Relaxed structures from a DFT study of these cases:
- tetrakis(dimethylamido)hafnium adsorbed on a full inhibitor layer of trimethylamine (bound by NMe3 → C3H8N* + ½ H2; 3.4 per nm²) on bare W(110)
- the reaction Hf(NMe2)4 → C8H23HfN4* + H* (by C-H scission; Hf(NMe2)4 = tetrakis(dimethylamido)hafnium) at a full inhibitor layer of trimethylamine (bound by NMe3 → C3H8N* + ½ H2; 3.4 per nm²) on bare W(110)
- the reaction [C3H8N]* + Hf(NMe2)4 → NMe2* + [C3H8N]Hf(NMe2)3* (Hf(NMe2)4 = tetrakis(dimethylamido)hafnium) at a full inhibitor layer of trimethylamine (bound by NMe3 → C3H8N* + ½ H2; 3.4 per nm²) on bare W(110)
- the reaction Hf(NMe2)4 → Hf(NMe2)3* + NMe2* (Hf(NMe2)4 = tetrakis(dimethylamido)hafnium) at a full inhibitor layer of trimethylamine (bound by NMe3 → C3H8N* + ½ H2; 3.4 per nm²) on bare W(110)
- tetrakis(dimethylamido)hafnium adsorbed on a full inhibitor layer of trimethylamine (bound by NMe3 → C3H8N* + ½ H2; 3.4 per nm²), less one molecule per cell, on bare W(110)
- the reaction Hf(NMe2)4 → C8H23HfN4* + H* (by C-H scission; Hf(NMe2)4 = tetrakis(dimethylamido)hafnium) at a full inhibitor layer of trimethylamine (bound by NMe3 → C3H8N* + ½ H2; 3.4 per nm²), less one molecule per cell, on bare W(110)
- the reaction [C3H8N]* + Hf(NMe2)4 → NMe2* + [C3H8N]Hf(NMe2)3* (Hf(NMe2)4 = tetrakis(dimethylamido)hafnium) at a full inhibitor layer of trimethylamine (bound by NMe3 → C3H8N* + ½ H2; 3.4 per nm²), less one molecule per cell, on bare W(110)

They can include metastable forms and reference structures, such as a clean host or a free molecule. Learned potentials proposed many of the starting structures, and made any amorphous part.

A slab (C23H64HfN9W84), relaxed in r2SCAN+rVV10 with the first 42 atoms held:
181
Lattice="12.9382 0 0 -5.9863 11.47 0 0 0 30" pbc="T T F"
W 3.862 0.273 6
W 11.586 0.819 6
W 6.373 1.365 6
W 1.159 1.912 6
W 8.883 2.458 6
W 3.669 3.004 6
W -1.545 3.55 6
W 6.179 4.096 6
W 0.965 4.643 6
W 8.69 5.189 6
W 3.476 5.735 6
W -1.738 6.281 6
W 5.986 6.827 6
W 0.772 7.374 6
W 8.497 7.92 6
W 3.283 8.466 6
W -1.931 9.012 6
W 5.793 9.558 6
W 0.579 10.104 6
W -4.635 10.651 6
W 3.09 11.197 6
W 0 0 8.235
W 7.724 0.546 8.235
W 2.51 1.092 8.235
W 10.235 1.639 8.235
W 5.021 2.185 8.235
W -0.193 2.731 8.235
W 7.531 3.277 8.235
W 2.317 3.823 8.235
W 10.042 4.37 8.235
W 4.828 4.916 8.235
W -0.386 5.462 8.235
W 7.338 6.008 8.235
W 2.124 6.554 8.235
W -3.09 7.101 8.235
W 4.635 7.647 8.235
W -0.579 8.193 8.235
W 7.145 8.739 8.235
W 1.931 9.285 8.235
W -3.283 9.832 8.235
W 4.441 10.378 8.235
W -0.772 10.924 8.235
W 3.858 0.269 10.48
W 11.599 0.833 10.475
W 6.365 1.363 10.48
W 1.156 1.911 10.465
W 8.892 2.456 10.459
W 3.67 3 10.48
W -1.544 3.555 10.48
W 6.177 4.095 10.481
W 0.965 4.632 10.479
W 8.679 5.187 10.479
W 3.474 5.743 10.468
W -1.737 6.27 10.465
W 5.992 6.821 10.483
W 0.777 7.384 10.478
W 8.494 7.913 10.482
W 3.28 8.463 10.481
W -1.936 9.009 10.48
W 5.782 9.557 10.461
W 0.58 10.1 10.46
W -4.634 10.645 10.483
W 3.078 11.184 10.471
W 0.001 0.02 12.617
W 7.733 0.553 12.611
W 2.488 1.076 12.64
W 10.203 1.617 12.61
W 7.536 3.241 12.642
W 2.348 3.846 12.618
W 4.824 4.876 12.632
W -0.374 5.491 12.635
W 2.129 6.528 12.649
W -3.112 7.09 12.635
W -0.594 8.191 12.617
W 7.107 8.709 12.641
W 4.469 10.414 12.609
W -0.79 10.885 12.632
W 5.002 2.122 12.741
W -0.2 2.721 12.742
W 10.058 4.358 12.657
W 7.322 5.955 12.744
W 4.63 7.693 12.656
W 1.93 9.306 12.728
W -3.318 9.8 12.747
C 4.22 0.797 14.359
C -1.213 4.342 14.412
C 6.5 4.618 14.362
C 2.953 7.683 14.431
C -4.162 8.475 14.358
H 3.152 0.755 14.712
H 6.906 3.61 14.667
H 5.426 4.582 14.702
H -3.71 7.502 14.705
H 4.033 7.745 14.733
H 7.694 8.392 14.672
H -1.348 11.255 14.652
H -2.276 4.382 14.759
N -0.599 3.073 14.929
H -0.732 5.215 14.912
N 2.302 8.95 14.914
H 2.545 6.825 15.006
N 4.95 1.859 15.084
H 10.463 2.11 15.066
N 7.228 5.679 15.101
N -3.525 9.605 15.075
H 4.15 9.957 15.089
H 6.665 0.67 15.246
H -5.345 10.631 15.239
H 3.275 3.075 15.345
H 1.211 4.051 15.322
H 8.832 4.366 15.322
H 0.503 7.935 15.259
H 5.525 6.846 15.397
H -1.766 8.521 15.372
C 11.383 2.231 15.656
C 3.224 9.811 15.661
H 11.823 1.246 15.819
C 0.542 3.34 15.813
C 1.144 8.66 15.769
H 2.762 10.785 15.825
C 6.063 1.332 15.876
C 4.083 2.66 15.947
C 8.324 5.135 15.905
C -2.437 9.161 15.946
H 0.583 9.582 15.929
C -4.489 10.373 15.867
H 1.077 2.404 15.982
C 6.36 6.463 15.978
H 6.692 2.152 16.226
H 9.033 5.925 16.16
H -4.02 11.29 16.227
H -1.882 10.027 16.313
H 4.662 3.477 16.378
H 6.92 7.303 16.393
H 11.121 2.697 16.619
H 3.478 9.342 16.625
H 5.68 0.776 16.746
H 1.481 8.25 16.733
H -4.826 9.781 16.732
H 3.675 2.047 16.766
H 0.194 3.754 16.771
H 7.934 4.687 16.832
H 3.479 5.75 16.796
H 5.989 5.841 16.806
H -2.841 8.61 16.807
H -1.437 5.558 17.081
H -0.878 7.203 17.405
H 2.161 4.817 17.52
C 3.058 5.394 17.749
C -1.33 6.319 17.869
H 4.374 7.752 18.149
H 3.798 4.711 18.196
H -2.348 6.598 18.191
H 0.986 10.633 18.158
N 2.744 6.479 18.647
H 2.386 9.803 18.84
H -1.284 9.872 18.784
H -1.18 3.84 18.879
N -0.524 5.846 18.976
C 3.921 7.241 19.013
C 1.362 10.114 19.055
N 0.538 8.98 19.4
H 4.696 6.6 19.461
C -1.105 4.674 19.593
Hf 1.032 7.004 19.598
C -0.831 9.378 19.659
H 3.674 8.011 19.757
H -1.454 8.508 19.895
H 1.398 10.856 19.867
H -2.123 4.87 19.963
H -0.497 4.344 20.437
H -0.905 10.08 20.504
H 2.906 5.193 21.262
N 1.345 6.562 21.56
C 2.339 5.646 22.078
H -0.139 7.897 22.22
C 0.599 7.198 22.625
H 1.878 4.834 22.662
H 3.052 6.155 22.745
H 0.059 6.462 23.239
H 1.255 7.768 23.301

A slab (C23H64HfN9W84), relaxed in r2SCAN+rVV10 with the first 42 atoms held:
181
Lattice="12.9382 0 0 -5.9863 11.47 0 0 0 30" pbc="T T F"
W 3.862 0.273 6
W 11.586 0.819 6
W 6.373 1.365 6
W 1.159 1.912 6
W 8.883 2.458 6
W 3.669 3.004 6
W -1.545 3.55 6
W 6.179 4.096 6
W 0.965 4.643 6
W 8.69 5.189 6
W 3.476 5.735 6
W -1.738 6.281 6
W 5.986 6.827 6
W 0.772 7.374 6
W 8.497 7.92 6
W 3.283 8.466 6
W -1.931 9.012 6
W 5.793 9.558 6
W 0.579 10.104 6
W -4.635 10.651 6
W 3.09 11.197 6
W 0 0 8.235
W 7.724 0.546 8.235
W 2.51 1.092 8.235
W 10.235 1.639 8.235
W 5.021 2.185 8.235
W -0.193 2.731 8.235
W 7.531 3.277 8.235
W 2.317 3.823 8.235
W 10.042 4.37 8.235
W 4.828 4.916 8.235
W -0.386 5.462 8.235
W 7.338 6.008 8.235
W 2.124 6.554 8.235
W -3.09 7.101 8.235
W 4.635 7.647 8.235
W -0.579 8.193 8.235
W 7.145 8.739 8.235
W 1.931 9.285 8.235
W -3.283 9.832 8.235
W 4.441 10.378 8.235
W -0.772 10.924 8.235
W 3.857 0.268 10.479
W 11.6 0.833 10.476
W 6.364 1.363 10.48
W 1.156 1.911 10.465
W 8.892 2.456 10.46
W 3.67 2.999 10.48
W -1.544 3.555 10.482
W 6.176 4.095 10.481
W 0.966 4.631 10.478
W 8.678 5.186 10.479
W 3.474 5.744 10.468
W -1.737 6.269 10.464
W 5.992 6.821 10.482
W 0.776 7.384 10.477
W 8.494 7.912 10.482
W 3.281 8.463 10.482
W -1.936 9.008 10.48
W 5.783 9.558 10.461
W 0.58 10.1 10.46
W -4.634 10.645 10.483
W 3.078 11.185 10.472
W 0.001 0.022 12.618
W 7.735 0.554 12.612
W 2.489 1.074 12.641
W 10.204 1.619 12.61
W 7.535 3.239 12.642
W 2.347 3.848 12.617
W 4.822 4.877 12.63
W -0.374 5.49 12.636
W 2.128 6.531 12.649
W -3.113 7.087 12.634
W -0.593 8.19 12.617
W 7.106 8.71 12.642
W 4.469 10.416 12.609
W -0.79 10.884 12.633
W 5.001 2.119 12.74
W -0.198 2.718 12.738
W 10.058 4.359 12.659
W 7.321 5.954 12.742
W 4.633 7.694 12.657
W 1.929 9.309 12.727
W -3.317 9.798 12.746
C 4.217 0.798 14.363
C -1.214 4.347 14.415
C 6.497 4.614 14.36
C 2.957 7.671 14.429
C -4.163 8.469 14.357
H 3.146 0.756 14.711
H 6.902 3.606 14.666
H 5.422 4.579 14.695
H -3.713 7.494 14.701
H 4.037 7.736 14.733
H 7.694 8.391 14.673
H -1.352 11.256 14.658
H -2.273 4.392 14.773
N -0.603 3.074 14.925
H -0.724 5.221 14.906
N 2.305 8.938 14.913
H 2.557 6.81 15.005
N 4.946 1.862 15.086
H 10.458 2.117 15.063
N 7.223 5.676 15.099
N -3.517 9.597 15.071
H 4.151 9.946 15.089
H -5.329 10.637 15.247
H 6.659 0.672 15.251
H 3.265 3.069 15.345
H 1.214 4.041 15.315
H 8.828 4.363 15.322
H 0.507 7.92 15.254
H 5.514 6.832 15.393
H -1.77 8.492 15.359
C 11.378 2.234 15.653
C 3.228 9.795 15.665
H 11.815 1.247 15.813
C 0.545 3.328 15.805
C 1.145 8.646 15.766
H 2.764 10.767 15.837
C 6.06 1.338 15.879
C 4.077 2.663 15.947
C 8.318 5.13 15.905
C -2.427 9.146 15.935
H 0.582 9.568 15.922
C -4.472 10.369 15.87
H 1.076 2.388 15.96
C 6.352 6.458 15.975
H 6.69 2.16 16.222
H 9.025 5.921 16.165
H -3.993 11.282 16.231
H -1.856 10.008 16.287
H 4.652 3.488 16.371
H 6.907 7.305 16.384
H 11.119 2.7 16.616
H 3.485 9.319 16.624
H 1.481 8.239 16.733
H -4.809 9.778 16.735
H 5.678 0.788 16.754
H 3.677 2.053 16.772
H 0.206 3.734 16.77
H 7.923 4.68 16.829
H 5.987 5.839 16.807
H 3.479 5.899 16.837
H -2.83 8.609 16.806
H -1.36 5.531 17.116
H -0.849 7.199 17.39
H 2.08 5.016 17.466
C 3.007 5.514 17.754
C -1.292 6.322 17.877
H 1.129 10.655 18.088
H 3.688 4.754 18.173
H -2.324 6.587 18.165
H 4.442 7.764 18.292
H -1.202 9.973 18.637
N 2.741 6.563 18.71
H 2.466 9.834 18.899
H -1.07 3.874 18.985
N -0.504 5.911 19.02
C 1.437 10.178 19.032
C 3.953 7.236 19.127
N 0.569 9.08 19.387
H 4.689 6.529 19.544
Hf 1.019 7.108 19.646
C -0.803 9.512 19.555
C -1.055 4.74 19.664
H -1.453 8.664 19.803
H 1.44 10.96 19.807
H 3.743 7.978 19.908
H -2.092 4.907 19.997
H -0.904 10.254 20.363
H -0.463 4.47 20.542
H 2.352 4.991 21.244
N 1.31 6.774 21.632
C 2.026 5.602 22.091
H 0.37 8.5 22.358
H 1.4 4.969 22.739
H 2.923 5.872 22.67
C 0.896 7.618 22.73
H 1.756 7.966 23.323
H 0.222 7.086 23.42

A slab (C15H40N5W84), relaxed in r2SCAN+rVV10 with the first 42 atoms held:
144
Lattice="12.9382 0 0 -5.9863 11.47 0 0 0 25" pbc="T T F"
W 3.862 0.273 6
W 11.586 0.819 6
W 6.373 1.365 6
W 1.159 1.912 6
W 8.883 2.458 6
W 3.669 3.004 6
W -1.545 3.55 6
W 6.179 4.096 6
W 0.965 4.643 6
W 8.69 5.189 6
W 3.476 5.735 6
W -1.738 6.281 6
W 5.986 6.827 6
W 0.772 7.374 6
W 8.497 7.92 6
W 3.283 8.466 6
W -1.931 9.012 6
W 5.793 9.558 6
W 0.579 10.104 6
W -4.635 10.651 6
W 3.09 11.197 6
W 0 0 8.235
W 7.724 0.546 8.235
W 2.51 1.092 8.235
W 10.235 1.639 8.235
W 5.021 2.185 8.235
W -0.193 2.731 8.235
W 7.531 3.277 8.235
W 2.317 3.823 8.235
W 10.042 4.37 8.235
W 4.828 4.916 8.235
W -0.386 5.462 8.235
W 7.338 6.008 8.235
W 2.124 6.554 8.235
W -3.09 7.101 8.235
W 4.635 7.647 8.235
W -0.579 8.193 8.235
W 7.145 8.739 8.235
W 1.931 9.285 8.235
W -3.283 9.832 8.235
W 4.441 10.378 8.235
W -0.772 10.924 8.235
W 3.861 0.269 10.48
W 11.6 0.828 10.474
W 6.365 1.367 10.479
W 1.159 1.908 10.46
W 8.892 2.457 10.461
W 3.671 3.001 10.483
W -1.539 3.555 10.475
W 6.174 4.095 10.483
W 0.975 4.642 10.49
W 8.676 5.189 10.477
W 3.472 5.746 10.475
W -1.737 6.271 10.459
W 5.988 6.821 10.485
W 0.775 7.375 10.481
W 8.492 7.916 10.478
W 3.277 8.454 10.48
W -1.937 9.005 10.478
W 5.783 9.555 10.458
W 0.579 10.104 10.452
W -4.632 10.646 10.481
W 3.084 11.194 10.467
W 0.011 0.024 12.617
W 7.75 0.545 12.626
W 2.505 1.066 12.643
W 10.21 1.628 12.611
W 7.543 3.239 12.643
W 2.344 3.827 12.609
W 10.06 4.357 12.647
W 4.819 4.876 12.636
W -3.118 7.093 12.624
W 4.619 7.693 12.65
W -0.6 8.183 12.611
W 7.097 8.712 12.64
W 1.939 9.302 12.636
W 4.474 10.428 12.612
W -0.777 10.88 12.627
W 5.014 2.123 12.741
W -0.203 2.709 12.714
W -0.418 5.469 12.655
W 7.319 5.954 12.737
W -3.315 9.798 12.744
W 2.095 6.54 12.768
C -4.151 8.459 14.347
C 4.241 0.788 14.36
C 6.516 4.634 14.368
C 2.895 7.974 14.37
C -1.244 4.46 14.493
H 3.173 0.745 14.713
H 6.927 3.626 14.667
H 10.583 4.324 14.656
H 5.447 4.581 14.709
H -3.708 7.474 14.679
H 7.712 8.392 14.677
H 2.464 8.983 14.671
H -1.328 11.247 14.654
H 3.944 8.04 14.762
N -0.627 3.147 14.909
N 4.972 1.85 15.086
H 10.452 2.163 15.101
N 7.249 5.691 15.103
N 2.147 6.898 15.066
N -3.481 9.567 15.071
H 6.693 0.657 15.243
H 1.217 4.065 15.216
H -1.012 5.232 15.25
H 0.447 8.109 15.184
H 5.632 6.988 15.348
H -1.747 8.431 15.312
H -5.279 10.624 15.282
H 3.282 3.036 15.358
H 8.828 4.35 15.359
H 3.797 5.672 15.386
C 11.384 2.295 15.666
C 0.555 3.374 15.743
H 11.835 1.315 15.823
C 1.002 7.415 15.819
C 6.093 1.322 15.869
H 1.073 2.426 15.889
C 8.326 5.134 15.925
C -2.381 9.087 15.911
C -4.417 10.341 15.891
C 4.1 2.636 15.957
C 2.989 6.112 15.966
C 6.397 6.514 15.958
H 0.354 6.587 16.108
H 6.722 2.144 16.214
H 9.046 5.913 16.182
H -1.789 9.932 16.268
H -3.925 11.244 16.255
H 4.666 3.462 16.391
H 2.396 5.316 16.414
H 7.004 7.289 16.428
H 11.142 2.764 16.632
H 5.718 0.766 16.742
H 0.265 3.8 16.717
H 5.935 5.904 16.749
H 1.348 7.943 16.72
H 3.705 2.014 16.774
H 3.394 6.748 16.766
H -2.776 8.536 16.778
H -4.751 9.745 16.753
H 7.913 4.706 16.85

A slab (C23H64HfN9W84), relaxed in r2SCAN+rVV10 with the first 42 atoms held:
181
Lattice="12.9382 0 0 -5.9863 11.47 0 0 0 30" pbc="T T F"
W 3.862 0.273 6
W 11.586 0.819 6
W 6.373 1.365 6
W 1.159 1.912 6
W 8.883 2.458 6
W 3.669 3.004 6
W -1.545 3.55 6
W 6.179 4.096 6
W 0.965 4.643 6
W 8.69 5.189 6
W 3.476 5.735 6
W -1.738 6.281 6
W 5.986 6.827 6
W 0.772 7.374 6
W 8.497 7.92 6
W 3.283 8.466 6
W -1.931 9.012 6
W 5.793 9.558 6
W 0.579 10.104 6
W -4.635 10.651 6
W 3.09 11.197 6
W 0 0 8.235
W 7.724 0.546 8.235
W 2.51 1.092 8.235
W 10.235 1.639 8.235
W 5.021 2.185 8.235
W -0.193 2.731 8.235
W 7.531 3.277 8.235
W 2.317 3.823 8.235
W 10.042 4.37 8.235
W 4.828 4.916 8.235
W -0.386 5.462 8.235
W 7.338 6.008 8.235
W 2.124 6.554 8.235
W -3.09 7.101 8.235
W 4.635 7.647 8.235
W -0.579 8.193 8.235
W 7.145 8.739 8.235
W 1.931 9.285 8.235
W -3.283 9.832 8.235
W 4.441 10.378 8.235
W -0.772 10.924 8.235
W 3.861 0.267 10.476
W 11.584 0.805 10.49
W 6.368 1.359 10.481
W 1.152 1.908 10.451
W 8.891 2.46 10.453
W 3.672 2.997 10.47
W -1.538 3.556 10.477
W 6.181 4.092 10.478
W 0.971 4.639 10.476
W 8.68 5.188 10.473
W 3.471 5.743 10.463
W -1.737 6.276 10.459
W 5.988 6.822 10.483
W 0.759 7.37 10.456
W 8.491 7.916 10.476
W 3.284 8.476 10.503
W -1.941 9.015 10.476
W 5.771 9.55 10.483
W 0.586 10.102 10.471
W -4.635 10.645 10.476
W 3.09 11.19 10.477
W 0.04 0.014 12.614
W 7.723 0.553 12.631
W 2.501 1.072 12.629
W 10.182 1.652 12.61
W 7.554 3.239 12.636
W 2.348 3.84 12.589
W 10.074 4.373 12.649
W 4.846 4.861 12.595
W -3.105 7.103 12.618
W -0.592 8.197 12.61
W 7.112 8.69 12.627
W 1.901 9.312 12.609
W -0.792 10.905 12.649
W 4.999 2.137 12.74
W -0.178 2.734 12.701
W -0.393 5.496 12.654
W 7.342 5.952 12.744
W 2.127 6.541 12.703
W 4.617 7.671 12.66
W -3.319 9.797 12.74
W 4.428 10.387 12.919
H 11.401 0.551 13.571
C 4.146 0.844 14.362
C 6.511 4.633 14.36
C -4.139 8.468 14.352
C -1.226 4.545 14.497
H 6.894 3.611 14.648
H 4.123 7.335 14.644
H 3.064 0.803 14.687
H 10.608 4.379 14.663
H 5.442 4.625 14.705
C 3.034 6.989 14.678
H -3.699 7.485 14.687
H 7.718 8.402 14.67
H 3.862 9.546 14.709
H -1.42 11.321 14.693
N -0.566 3.252 14.896
H 10.574 2.168 15.047
N 4.844 1.939 15.075
N 7.286 5.66 15.095
H 3.175 5.984 15.138
N -3.48 9.578 15.077
C 4.628 10.325 15.127
H 8.791 0.925 15.226
H 3.16 3.152 15.243
H 0.471 7.456 15.167
H 6.512 0.737 15.32
H 1.246 4.239 15.254
H 8.82 4.259 15.328
H -1.009 5.322 15.253
H -1.723 8.47 15.327
H -5.245 10.693 15.25
H 5.727 7.018 15.376
H 5.532 9.797 15.435
C 11.466 2.379 15.648
N 2.448 7.888 15.687
H 2.044 10.863 15.703
C 0.592 3.52 15.755
C 5.926 1.433 15.915
H 11.965 1.432 15.865
H 1.127 2.584 15.919
C 3.947 2.761 15.884
C 8.356 5.063 15.901
C -2.379 9.107 15.923
C -4.428 10.347 15.887
C 8.773 0.146 16.013
C 6.47 6.497 15.971
H 9.109 5.816 16.143
C 1.099 7.502 16.06
H 6.562 2.257 16.243
N 4.077 11.01 16.218
H 4.504 3.596 16.315
H -1.805 9.958 16.293
H -3.923 11.214 16.318
H 1.076 6.507 16.547
H 7.112 7.234 16.456
H 11.146 2.864 16.576
H 4.282 8.213 16.633
H 3.512 2.167 16.703
H 0.264 3.939 16.717
H 5.981 5.892 16.749
H -4.829 9.73 16.703
H 5.521 0.918 16.8
H 7.941 4.654 16.833
H 0.69 8.236 16.761
H -2.773 8.541 16.781
H 8.418 0.626 16.941
C 3.279 7.862 16.88
H 3.364 6.834 17.287
H 2.867 8.508 17.655
H 1.363 10.394 17.98
Hf 4.498 11.251 18.228
H 7.039 8.479 18.433
H -0.514 2.19 18.556
H -1.569 3.596 18.568
H 5.281 8.546 18.611
H 8.973 3.308 18.655
N 10.381 1.741 18.822
N 6.257 10.41 18.832
H -4.572 10.522 18.914
C 11.525 2.603 19.021
C 6.221 8.966 18.985
C 1.586 10.205 19.032
H 8.302 1.735 19.127
C 9.163 2.396 19.245
H 1.292 9.165 19.248
H 0.568 0.566 19.259
N 2.983 10.431 19.317
C -5.465 10.954 19.391
H 0.939 10.853 19.643
H 6.317 8.667 20.04
H -1.199 2.768 20.088
H 9.204 2.698 20.303
H -5.386 10.745 20.469
C 3.301 10.079 20.689
H 3.106 9.014 20.892
H 4.356 10.27 20.907
H 2.704 10.663 21.406

A slab (C23H64HfN9W84), relaxed in r2SCAN+rVV10 with the first 42 atoms held:
181
Lattice="12.9382 0 0 -5.9863 11.47 0 0 0 30" pbc="T T F"
W 3.862 0.273 6
W 11.586 0.819 6
W 6.373 1.365 6
W 1.159 1.912 6
W 8.883 2.458 6
W 3.669 3.004 6
W -1.545 3.55 6
W 6.179 4.096 6
W 0.965 4.643 6
W 8.69 5.189 6
W 3.476 5.735 6
W -1.738 6.281 6
W 5.986 6.827 6
W 0.772 7.374 6
W 8.497 7.92 6
W 3.283 8.466 6
W -1.931 9.012 6
W 5.793 9.558 6
W 0.579 10.104 6
W -4.635 10.651 6
W 3.09 11.197 6
W 0 0 8.235
W 7.724 0.546 8.235
W 2.51 1.092 8.235
W 10.235 1.639 8.235
W 5.021 2.185 8.235
W -0.193 2.731 8.235
W 7.531 3.277 8.235
W 2.317 3.823 8.235
W 10.042 4.37 8.235
W 4.828 4.916 8.235
W -0.386 5.462 8.235
W 7.338 6.008 8.235
W 2.124 6.554 8.235
W -3.09 7.101 8.235
W 4.635 7.647 8.235
W -0.579 8.193 8.235
W 7.145 8.739 8.235
W 1.931 9.285 8.235
W -3.283 9.832 8.235
W 4.441 10.378 8.235
W -0.772 10.924 8.235
W 1.152 1.913 10.441
W 3.862 0.265 10.475
W 11.584 0.808 10.491
W 6.369 1.361 10.485
W 8.893 2.455 10.467
W 3.671 2.995 10.468
W -1.539 3.556 10.473
W 6.18 4.09 10.476
W 0.97 4.642 10.48
W 8.679 5.184 10.473
W 3.473 5.744 10.464
W -1.736 6.271 10.46
W 5.99 6.822 10.485
W 0.759 7.37 10.459
W 8.492 7.912 10.473
W 3.284 8.475 10.5
W -1.942 9.013 10.471
W 5.773 9.545 10.477
W 0.586 10.103 10.476
W -4.639 10.646 10.483
W 3.093 11.188 10.481
W 0.034 0.044 12.598
W 7.718 0.562 12.64
W 2.49 1.07 12.623
W 10.22 1.643 12.604
W 7.529 3.244 12.641
W 2.345 3.844 12.587
W 10.064 4.365 12.644
W 4.839 4.86 12.592
W -3.109 7.095 12.611
W -0.583 8.191 12.605
W 7.134 8.67 12.649
W 1.897 9.307 12.612
W -0.796 10.91 12.649
W 4.985 2.139 12.744
W -0.194 2.714 12.703
W -0.389 5.488 12.658
W 7.332 5.949 12.745
W 2.132 6.538 12.709
W 4.602 7.671 12.653
W -3.29 9.789 12.739
W 4.41 10.448 12.886
H 6.271 10.074 13.614
C 4.069 0.886 14.366
C 6.515 4.641 14.37
C -4.086 8.439 14.36
C -1.252 4.51 14.488
H 4.173 7.398 14.624
H 2.971 0.839 14.657
H 6.902 3.616 14.653
H 10.58 4.369 14.663
H 5.45 4.632 14.719
C 3.09 7.025 14.662
H -3.654 7.45 14.684
H 7.776 8.377 14.693
H 3.952 9.673 14.658
H -1.5 11.384 14.732
N -0.61 3.208 14.887
H 8.427 0.929 15.047
H 10.506 2.139 14.978
N 4.729 2.007 15.074
H 3.041 3.224 15.145
N 7.291 5.669 15.104
H 3.249 6.033 15.143
N -3.402 9.54 15.071
C 4.526 10.63 15.075
H -1.011 5.289 15.237
H 0.537 7.33 15.207
H 1.175 4.2 15.332
H 8.816 4.259 15.338
H -1.652 8.405 15.264
H -5.138 10.69 15.318
H 6.332 0.773 15.422
H 5.734 7.029 15.4
H 5.483 10.28 15.471
H 1.834 10.772 15.507
C 11.41 2.3 15.582
H 11.901 1.338 15.726
N 2.486 7.928 15.662
C 8.45 0.142 15.839
C 3.806 2.853 15.823
C 0.518 3.456 15.788
H 1.061 2.522 15.931
C 8.366 5.077 15.902
C -2.279 9.054 15.88
C -4.313 10.306 15.921
C 5.767 1.518 15.969
C 6.473 6.498 15.989
H 9.129 5.826 16.127
C 1.184 7.435 16.081
N 3.802 11.193 16.127
H 4.348 3.701 16.247
H -1.678 9.896 16.227
H 6.428 2.334 16.269
H -3.776 11.15 16.357
H 11.094 2.731 16.541
H 7.114 7.228 16.489
H 3.342 2.284 16.644
H 1.264 6.444 16.572
H 4.321 8.41 16.565
H 7.99 0.586 16.737
H -4.703 9.675 16.733
H 0.155 3.833 16.756
H 7.96 4.684 16.844
H 5.981 5.883 16.755
C 3.35 7.987 16.835
H 0.734 8.133 16.791
H -2.652 8.493 16.751
H 5.324 1.067 16.871
H 3.518 6.975 17.255
H 2.907 8.611 17.61
H 1.088 10.144 17.774
Hf 10.047 0.056 18.148
H 0.013 1.131 18.142
H 8.01 3.283 18.446
H 10.418 3.957 18.398
H -4.976 11.176 18.429
N 9.674 1.997 18.729
C 0.13 0.254 18.788
H -1.3 2.752 18.829
C 1.266 10.105 18.85
N 5.896 10.894 18.759
H 7.606 1.611 18.868
H 6.906 9.045 18.929
C 8.323 2.416 19.048
C 10.608 3.062 19.014
H 1.091 9.068 19.178
N 2.6 10.551 19.165
H 0.504 10.73 19.344
H 5.199 9.017 19.397
C 6.109 9.623 19.422
H 0.363 0.613 19.803
H 8.229 2.71 20.105
H 10.546 3.38 20.067
H 6.403 9.748 20.476
C 2.852 10.534 20.595
H 3.846 10.939 20.822
H 2.816 9.514 21.006
H 2.119 11.142 21.146
